Relaxed structures: bilayer ThTe3

The layers stand free in vacuum.

The bilayer (12 Te and 4 Th atoms), relaxed in r2SCAN+rVV10:
16
Lattice="4.4113 0 0 0 6.2269 0 0 0 32.4" pbc="T T F"
Te 3.308 6.035 7.449
Te 3.308 3.276 7.493
Th 1.103 4.675 9.333
Te 1.103 1.557 10.328
Te 3.308 4.675 11.648
Th 3.308 1.555 12.642
Te 1.103 2.979 14.45
Te 1.103 0.22 14.558
Te 3.308 4.581 17.842
Te 3.308 1.823 17.95
Th 1.103 3.246 19.758
Te 1.103 0.127 20.752
Te 3.308 3.244 22.072
Th 3.308 0.127 23.067
Te 1.103 1.525 24.907
Te 1.103 4.993 24.951

One layer alone (6 Te and 2 Th atoms), relaxed in r2SCAN+rVV10:
8
Lattice="4.4113 0 0 0 6.2269 0 0 0 32.4" pbc="T T F"
Te 3.308 1.855 17.894
Te 3.308 4.615 17.891
Th 1.103 3.237 19.757
Te 1.103 0.123 20.753
Te 3.308 3.236 22.072
Th 3.308 0.122 23.068
Te 1.103 1.505 24.928
Te 1.103 4.973 24.936
